Relaxed structures: Im-3m Nb(110) on I-4 ZnAl2Se4(100)

15 cells of Nb(110) on 2 of ZnAl2Se4(100), with [1-13] along [010]; the film is strained by +4.8% and −0.2% in the plane and −3.3% along its normal. The learned potential PET-MAD placed the film on the substrate, for up to three pairs of terminations. DFT then relaxed up to 6 Å on each side of the interface, with the rest of the substrate held and the rest of the film rigid, and the same atoms of each slab alone.

The interface (Al28Nb75Se56Zn14), relaxed in r2SCAN+rVV10:
173
Lattice="5.5429 0 0 0 21.7036 0 0 0 43.2" pbc="T T F"
Se 1.463 1.282 6.674
Se 1.463 12.134 6.674
Se 4.113 4.137 6.786
Se 4.113 14.989 6.786
Al 2.74 2.65 8.017
Al 2.74 13.502 8.017
Zn 0.349 0.457 8.506
Zn 0.349 11.309 8.506
Al 5.171 4.981 8.607
Al 5.171 15.833 8.607
Se 4.135 6.881 9.562
Se 1.454 9.416 9.616
Se 4.135 17.733 9.562
Se 1.454 20.268 9.616
Se 4.095 1.47 9.713
Se 1.417 3.954 9.68
Se 4.095 12.322 9.713
Se 1.417 14.806 9.68
Al 0.011 8.152 11.045
Al 2.786 10.835 11.031
Al 0.011 19.004 11.045
Al 2.786 21.687 11.031
Zn 2.758 5.45 11.063
Zn 2.758 16.302 11.063
Se 1.373 1.414 12.361
Se 4.231 3.991 12.413
Se 4.083 9.417 12.448
Se 1.373 12.266 12.361
Se 4.231 14.843 12.413
Se 4.083 20.269 12.448
Se 1.403 6.86 12.505
Se 1.403 17.712 12.505
Zn 0 0 13.816
Al 2.771 2.713 13.816
Al 0 5.426 13.816
Zn 0 10.852 13.816
Al 2.771 13.565 13.816
Al 0 16.278 13.816
Se 4.14 6.86 15.128
Se 4.14 17.712 15.128
Se 1.312 3.991 15.22
Se 1.46 9.417 15.184
Se 1.312 14.843 15.22
Se 1.46 20.269 15.184
Se 4.175 1.435 15.276
Se 4.175 12.286 15.276
Al 2.771 0 16.588
Zn 2.771 5.426 16.588
Al 0 8.139 16.588
Al 2.771 10.852 16.588
Zn 2.771 16.278 16.588
Al 0 18.991 16.588
Se 1.368 1.435 17.9
Se 1.368 12.286 17.9
Se 4.231 3.991 17.956
Se 1.403 6.86 18.047
Se 4.083 9.417 17.991
Se 4.231 14.843 17.956
Se 1.403 17.712 18.047
Se 4.083 20.269 17.991
Zn 0 0 19.359
Al 2.771 2.713 19.359
Al 0 5.426 19.359
Zn 0 10.852 19.359
Al 2.771 13.565 19.359
Al 0 16.278 19.359
Se 4.168 6.922 20.641
Se 4.078 17.709 20.643
Se 1.396 20.177 20.647
Se 1.483 9.379 20.691
Se 4.196 1.425 20.802
Se 1.354 4.023 20.784
Se 4.154 12.265 20.829
Se 1.286 14.84 20.768
Al 2.828 21.545 21.974
Zn 2.745 5.574 22.127
Al 0.034 8.15 22.148
Al 2.788 10.774 22.137
Al 5.441 18.998 22.129
Zn 2.602 16.398 22.151
Se 4.485 4.285 23.31
Se 1.171 12.109 23.333
Se 1.522 1.156 23.449
Se 4.216 14.974 23.371
Se 4.11 20.344 23.544
Se 4.171 9.404 23.597
Se 1.416 6.952 23.702
Se 1.157 17.765 23.701
Al 3.203 2.595 24.277
Al 2.655 13.571 24.466
Al 4.871 16.587 25.109
Al 5.422 5.665 25.178
Zn 0.487 10.509 25.231
Zn 2.071 21.176 25.317
Se 1.707 3.774 25.743
Se 1.554 15.306 25.742
Se 4.647 1.462 25.837
Se 3.547 11.812 25.857
Nb 1.537 8.042 27.524
Nb 4.566 9.426 27.536
Nb 2.879 16.729 27.52
Nb 0.085 18.205 27.548
Nb 2.913 19.536 27.543
Nb 0.314 21.017 27.52
Nb 3.7 3.656 27.564
Nb 4.084 6.597 27.631
Nb 1.969 10.809 27.647
Nb 2.498 13.693 27.624
Nb 3.162 0.631 27.748
Nb 0.79 2.187 27.657
Nb 1.076 5.278 27.714
Nb 5.15 12.362 27.731
Nb 5.376 15.241 27.671
Nb 2.297 2.944 29.848
Nb 5.221 4.392 29.835
Nb 0.075 7.322 29.81
Nb 3.046 8.733 29.82
Nb 1.253 15.999 29.812
Nb 4.199 17.424 29.813
Nb 1.559 18.836 29.8
Nb 4.471 20.263 29.796
Nb 4.832 1.467 29.879
Nb 2.662 5.877 29.869
Nb 0.46 10.142 29.856
Nb 3.499 11.598 29.875
Nb 0.932 13.078 29.917
Nb 3.845 14.528 29.87
Nb 1.824 21.68 29.896
Nb 3.423 0.769 32.08
Nb 0.837 2.216 32.08
Nb 3.793 3.663 32.08
Nb 1.206 5.109 32.08
Nb 4.163 6.556 32.08
Nb 1.576 8.003 32.08
Nb 4.532 9.45 32.08
Nb 1.945 10.897 32.08
Nb 4.902 12.344 32.08
Nb 2.315 13.791 32.08
Nb 5.271 15.238 32.08
Nb 2.684 16.685 32.08
Nb 0.098 18.132 32.08
Nb 3.054 19.578 32.08
Nb 0.467 21.025 32.08
Nb 1.943 0.045 34.361
Nb 4.899 1.492 34.361
Nb 2.312 2.939 34.361
Nb 5.269 4.386 34.361
Nb 2.682 5.833 34.361
Nb 0.095 7.28 34.361
Nb 3.052 8.727 34.361
Nb 0.465 10.174 34.361
Nb 3.421 11.62 34.361
Nb 0.834 13.067 34.361
Nb 3.791 14.514 34.361
Nb 1.204 15.961 34.361
Nb 4.16 17.408 34.361
Nb 1.573 18.855 34.361
Nb 4.53 20.302 34.361
Nb 3.419 0.764 36.517
Nb 0.832 2.211 36.517
Nb 3.788 3.657 36.517
Nb 1.202 5.104 36.517
Nb 4.158 6.551 36.517
Nb 1.571 7.998 36.517
Nb 4.527 9.445 36.517
Nb 1.941 10.892 36.517
Nb 4.897 12.339 36.517
Nb 2.31 13.786 36.517
Nb 5.266 15.233 36.517
Nb 2.68 16.68 36.517
Nb 0.093 18.126 36.517
Nb 3.049 19.573 36.517
Nb 0.463 21.02 36.517

The strained slab of Im-3m Nb(110) alone (Nb75), relaxed in r2SCAN+rVV10:
75
Lattice="5.5429 0 0 0 21.7036 0 0 0 22.4" pbc="T T F"
Nb 3.383 0.78 6.764
Nb 0.794 2.228 6.765
Nb 3.749 3.673 6.765
Nb 1.156 5.124 6.762
Nb 4.121 6.564 6.765
Nb 1.533 8.011 6.767
Nb 4.489 9.464 6.767
Nb 1.901 10.912 6.767
Nb 4.859 12.358 6.764
Nb 2.273 13.803 6.763
Nb 5.229 15.248 6.768
Nb 2.642 16.696 6.768
Nb 0.055 18.148 6.766
Nb 3.014 19.592 6.763
Nb 0.426 21.039 6.763
Nb 1.909 0.064 8.921
Nb 4.865 1.51 8.92
Nb 2.278 2.957 8.92
Nb 5.235 4.404 8.92
Nb 2.648 5.85 8.919
Nb 0.06 7.297 8.92
Nb 3.017 8.745 8.921
Nb 0.429 10.193 8.92
Nb 3.388 11.64 8.921
Nb 0.802 13.086 8.92
Nb 3.757 14.533 8.921
Nb 1.171 15.98 8.92
Nb 4.127 17.428 8.921
Nb 1.541 18.874 8.92
Nb 4.496 20.321 8.92
Nb 3.393 0.789 11.2
Nb 0.807 2.236 11.2
Nb 3.763 3.683 11.2
Nb 1.176 5.13 11.2
Nb 4.132 6.577 11.2
Nb 1.546 8.024 11.2
Nb 4.502 9.471 11.2
Nb 1.915 10.918 11.2
Nb 4.871 12.364 11.2
Nb 2.285 13.811 11.2
Nb 5.241 15.258 11.2
Nb 2.654 16.705 11.2
Nb 0.068 18.152 11.2
Nb 3.024 19.599 11.2
Nb 0.437 21.046 11.2
Nb 1.913 0.066 13.482
Nb 4.869 1.513 13.482
Nb 2.282 2.96 13.482
Nb 5.238 4.407 13.482
Nb 2.652 5.853 13.482
Nb 0.065 7.3 13.482
Nb 3.021 8.747 13.482
Nb 0.435 10.194 13.482
Nb 3.391 11.641 13.482
Nb 0.804 13.088 13.482
Nb 3.76 14.535 13.482
Nb 1.174 15.982 13.482
Nb 4.13 17.429 13.482
Nb 1.543 18.875 13.482
Nb 4.499 20.322 13.482
Nb 3.388 0.784 15.638
Nb 0.802 2.231 15.638
Nb 3.758 3.678 15.638
Nb 1.171 5.125 15.638
Nb 4.127 6.572 15.638
Nb 1.541 8.019 15.638
Nb 4.497 9.466 15.638
Nb 1.91 10.912 15.638
Nb 4.867 12.359 15.638
Nb 2.28 13.806 15.638
Nb 5.236 15.253 15.638
Nb 2.649 16.7 15.638
Nb 0.063 18.147 15.638
Nb 3.019 19.594 15.638
Nb 0.432 21.041 15.638
